Relaxed structures: FrMnBr3

In FrMnBr3, one Br atom in 18 was replaced by S, Cl or Te. All runs used one cell of 30 atoms, in which the atoms and the lattice relaxed.

FrMnBr3 (P63/mmc), spin-polarized, not the ground state, relaxed in r2SCAN:
{"group": "P6_3/mmc", "cell": {"a": 7.778, "c": 6.542}, "sites": [["Br", "6h", 0.1588, 0.3176, 0.25], ["Fr", "2d", "1/3", "2/3", 0.75], ["Mn", "2a", 0, 0, 0]]}

S substituting for Br in FrMnBr3 (P63/mmc), 1 in 18, spin-polarized, not the ground state, relaxed in r2SCAN:
30
Lattice="7.7605 0 6.514 -3.8768 6.6942 6.51 -3.8768 -6.6942 6.51" pbc="T T T"
Mn -0.004 0.003 0.009
Mn -0.001 -0.03 3.286
Br -1.856 -1.088 4.896
Br 1.867 -1.092 4.888
Br 0.003 2.038 4.984
Mn 0.004 -0.087 6.611
Fr -3.814 -2.21 8.144
Fr 3.819 -2.21 8.135
S 0.003 -1.839 8.139
Br -1.849 1.104 8.145
Br 1.855 1.104 8.134
Fr 0.003 4.493 8.139
Br -3.872 4.556 8.138
Br -2.027 -5.605 8.16
Br 5.919 1.073 8.164
Mn 0.001 -0.087 9.667
Fr 0.008 -4.442 11.339
Br 0.003 2.038 11.294
Br 3.883 -4.564 11.396
Br -5.9 -1.069 11.395
Br -1.861 -1.092 11.39
Br 1.862 -1.088 11.382
Fr 3.883 2.218 11.396
Fr -3.88 2.252 11.449
Br 2.029 5.626 11.393
Mn 0.006 -0.03 12.992
Br 0.001 -2.139 14.65
Br -1.844 1.09 14.628
Br 1.847 1.073 14.628
Mn 0.01 0.003 16.269

S substituting for Br in FrMnBr3 (P63/mmc), 1 in 18, spin-polarized, not the ground state, relaxed in PBEsol:
30
Lattice="7.5972 0 6.3772 -3.7969 6.5602 6.3752 -3.7969 -6.5602 6.3752" pbc="T T T"
Mn -0.003 0.002 0.012
Mn -0.001 -0.032 3.227
Br -1.838 -1.076 4.799
Br 1.846 -1.08 4.792
Br 0.003 2.008 4.892
Mn 0.002 -0.082 6.485
Br -1.972 -5.484 7.996
Fr -3.737 -2.168 7.978
Fr 3.74 -2.168 7.962
S 0.001 -1.819 7.97
Br -1.829 1.105 7.975
Br 1.831 1.105 7.964
Br 5.776 1.06 7.996
Br -3.795 4.444 7.973
Fr 0.001 4.402 7.97
Mn 0 -0.082 9.455
Br 0 2.008 11.047
Fr 0.007 -4.351 11.111
Br -1.843 -1.08 11.148
Br 1.841 -1.076 11.14
Br 3.8 -4.456 11.158
Br -5.761 -1.059 11.159
Fr -3.801 2.209 11.203
Fr 3.8 2.173 11.158
Br 1.967 5.502 11.156
Mn 0.004 -0.032 12.713
Br 0.001 -2.116 14.342
Br -1.822 1.076 14.319
Br 1.824 1.06 14.32
Mn 0.006 0.002 15.927

Cl substituting for Br in FrMnBr3 (P63/mmc), 1 in 18, spin-polarized, not the ground state, relaxed in r2SCAN:
30
Lattice="7.7653 0 6.527 -3.8823 6.7233 6.5265 -3.8823 -6.7233 6.5265" pbc="T T T"
Mn 0 -0.001 0.004
Mn -0.001 -0.005 3.274
Br -1.849 -1.09 4.912
Br 1.849 -1.089 4.91
Br -0.001 2.123 4.903
Mn -0.001 -0.024 6.549
Br -2.023 -5.648 8.166
Fr -3.855 -2.239 8.161
Fr 3.856 -2.239 8.156
Cl 0 -1.974 8.158
Br -1.861 1.078 8.16
Br 1.862 1.078 8.156
Br 5.914 1.068 8.165
Fr 0 4.475 8.158
Br -3.885 4.586 8.163
Mn 0.002 -0.024 9.768
Br 3.883 -4.587 11.422
Fr -0.002 -4.486 11.404
Br -5.912 -1.071 11.424
Br -1.848 -1.089 11.407
Br 1.85 -1.09 11.405
Br 0.002 2.123 11.414
Fr -3.879 2.238 11.439
Fr 3.883 2.233 11.422
Br 2.03 5.652 11.42
Mn 0.002 -0.005 13.043
Br 0.003 -2.137 14.68
Br -1.859 1.076 14.677
Br 1.852 1.068 14.679
Mn 0.001 -0.001 16.313

Cl substituting for Br in FrMnBr3 (P63/mmc), 1 in 18, spin-polarized, not the ground state, relaxed in PBEsol:
30
Lattice="7.6106 0 6.4003 -3.8052 6.5921 6.4002 -3.8052 -6.5921 6.4002" pbc="T T T"
Mn -0.001 -0.002 0.002
Mn -0.001 -0.005 3.209
Br -1.83 -1.075 4.812
Br 1.829 -1.074 4.81
Br -0.001 2.102 4.809
Mn 0 -0.024 6.421
Br -1.969 -5.532 8.006
Fr -3.788 -2.198 8.003
Fr 3.788 -2.198 7.998
Cl 0 -1.954 8
Br -1.841 1.065 8.001
Br 1.841 1.065 7.999
Br 5.781 1.054 8.005
Fr 0 4.389 8
Br -3.809 4.477 8.004
Mn 0.001 -0.024 9.58
Br 3.805 -4.479 11.2
Fr -0.001 -4.394 11.185
Br -5.779 -1.06 11.202
Br -1.829 -1.074 11.19
Br 1.83 -1.075 11.189
Br 0.001 2.102 11.191
Fr -3.804 2.199 11.216
Fr 3.805 2.192 11.2
Br 1.974 5.532 11.199
Mn 0.001 -0.005 12.791
Br 0.004 -2.115 14.396
Br -1.836 1.06 14.395
Br 1.83 1.054 14.396
Mn 0.001 -0.002 15.998

Cl substituting for Br in FrMnBr3 (P63/mmc), 1 in 18, spin-polarized, not the ground state, relaxed in HSE06:
30
Lattice="7.8551 0 6.6078 -3.9268 6.8004 6.6069 -3.9268 -6.8004 6.6069" pbc="T T T"
Mn 0 -0.001 0.003
Mn -0.001 -0.008 3.316
Br -1.847 -1.092 4.975
Br 1.847 -1.091 4.972
Br -0.001 2.12 4.962
Mn -0.001 -0.021 6.629
Br -2.072 -5.728 8.268
Fr -3.893 -2.262 8.262
Fr 3.895 -2.262 8.256
Cl 0.001 -1.962 8.259
Br -1.857 1.082 8.261
Br 1.859 1.082 8.257
Br 6.01 1.065 8.267
Fr 0.001 4.526 8.259
Br -3.928 4.669 8.263
Mn 0.002 -0.021 9.889
Fr -0.003 -4.541 11.547
Br -1.846 -1.091 11.546
Br 1.848 -1.092 11.543
Br 3.928 -4.668 11.563
Br -6.004 -1.069 11.564
Br 0.002 2.12 11.556
Fr -3.923 2.259 11.578
Fr 3.928 2.258 11.563
Br 2.079 5.731 11.561
Mn 0.003 -0.008 13.202
Br 0.003 -2.131 14.861
Br -1.853 1.072 14.857
Br 1.846 1.065 14.858
Mn 0.002 -0.001 16.515

Te substituting for Br in FrMnBr3 (P63/mmc), 1 in 18, spin-polarized, not the ground state, relaxed in r2SCAN:
30
Lattice="7.8063 0 6.5771 -3.9022 6.7179 6.576 -3.9022 -6.7179 6.576" pbc="T T T"
Mn 0.019 0.011 3.276
Br -1.853 -1.041 4.868
Br 1.878 -1.041 4.879
Br 0.007 2.098 4.994
Mn -3.889 -6.699 6.57
Mn 0.005 -0.063 6.579
Br -2.051 -5.621 8.21
Fr -3.964 -2.226 8.225
Te 0.001 -2.231 8.22
Fr 3.965 -2.226 8.216
Br -1.827 1.024 8.214
Br 1.828 1.024 8.227
Br 5.967 1.084 8.218
Fr 0.001 4.502 8.22
Br -3.868 4.591 8.194
Mn -0.004 -0.063 9.862
Br -0.006 2.098 11.447
Fr -3.905 2.251 11.434
Br 3.904 -4.569 11.509
Br -5.952 -1.055 11.497
Fr 3.904 2.239 11.509
Br 2.051 5.662 11.52
Fr 0.004 -4.467 11.582
Br -1.876 -1.041 11.562
Br 1.855 -1.041 11.572
Mn -0.017 0.011 13.164
Br -0.033 -2.127 14.822
Br -1.85 1.097 14.807
Br 1.841 1.084 14.8
Mn -0.011 0.019 16.447

Te substituting for Br in FrMnBr3 (P63/mmc), 1 in 18, spin-polarized, not the ground state, relaxed in PBEsol:
30
Lattice="7.6532 0 6.4245 -3.8265 6.5718 6.4243 -3.8265 -6.5718 6.4243" pbc="T T T"
Mn 0.014 0.002 3.22
Br -1.833 -1.031 4.781
Br 1.853 -1.036 4.786
Br 0.006 2.058 4.902
Mn -3.817 -6.555 6.427
Mn 0.004 -0.059 6.465
Br -2.004 -5.477 8.033
Fr -3.873 -2.176 8.037
Te 0 -2.197 8.03
Fr 3.873 -2.176 8.024
Br -1.815 1.04 8.028
Br 1.815 1.04 8.033
Br 5.832 1.07 8.038
Fr 0 4.412 8.03
Br -3.793 4.468 8.017
Mn -0.004 -0.059 9.596
Br 3.827 -4.453 11.243
Br -5.823 -1.048 11.234
Br -0.005 2.058 11.159
Fr -3.83 2.199 11.199
Fr 3.827 2.188 11.243
Fr 0.004 -4.373 11.286
Br -1.853 -1.036 11.275
Br 1.834 -1.031 11.28
Br 1.996 5.524 11.251
Mn -0.013 0.002 12.841
Br 1.822 1.07 14.448
Br -0.033 -2.104 14.469
Br -1.822 1.094 14.452
Mn -0.009 0.017 16.058
